Relaxed crystal structures

Ag5PbF8 (I-4), relaxed in r2SCAN:
{"group": "I-4", "cell": {"a": 7.358, "c": 7.206}, "sites": [["Ag", "2a", 0, 0, 0], ["Ag", "8g", 0.0997, 0.2434, 0.6599], ["Pb", "2c", 0, 0.5, 0.25], ["F", "8g", 0.044, 0.3157, 0.9714], ["F", "8g", 0.0802, 0.1937, 0.3347]]}

PbPdTe2F2 (R-3m), relaxed in r2SCAN:
{"group": "R-3m", "cell": {"a": 4, "c": 30.455}, "sites": [["Pd", "3a", 0, 0, 0], ["Pb", "3b", 0, 0, 0.5], ["Te", "6c", 0, 0, 0.3786], ["F", "6c", 0, 0, 0.1358]]}

Pb9Nb8S16F18 (P-3), relaxed in r2SCAN:
{"group": "P-3", "cell": {"a": 6.854, "c": 24.44}, "sites": [["Nb", "2c", 0, 0, 0.1276], ["Nb", "6g", 0.5004, -0.0001, 0.1277], ["S", "2d", "1/3", "2/3", 0.0651], ["S", "6g", 0.3334, 0.1663, 0.065], ["S", "2d", "1/3", "2/3", 0.1908], ["S", "6g", 0.3333, 0.1651, 0.1905], ["Pb", "1b", 0, 0, 0.5], ["Pb", "2d", "1/3", "2/3", 0.5001], ["Pb", "6g", 0.3333, 0.0001, 0.3518], ["F", "6g", 0.6634, -0.0034, 0.3146], ["F", "2c", 0, 0, 0.3937], ["F", "2d", "1/3", "2/3", 0.3934], ["F", "2d", "1/3", "2/3", 0.6063], ["F", "6g", 0.3332, -0.0003, 0.4583]]}

Pb2Cu2S2F3 (P4/nmm), relaxed in r2SCAN:
{"group": "P4/nmm", "origin": 2, "cell": {"a": 4.036, "c": 19.283}, "sites": [["S", "2c", 0.25, 0.25, 0.0612], ["Cu", "4f", 0.75, 0.25, 0.1149], ["S", "2c", 0.25, 0.25, 0.8119], ["Pb", "2c", 0.25, 0.25, 0.261], ["F", "4f", 0.75, 0.25, 0.3406], ["Pb", "2c", 0.25, 0.25, 0.58], ["F", "2b", 0.75, 0.25, 0.5]]}
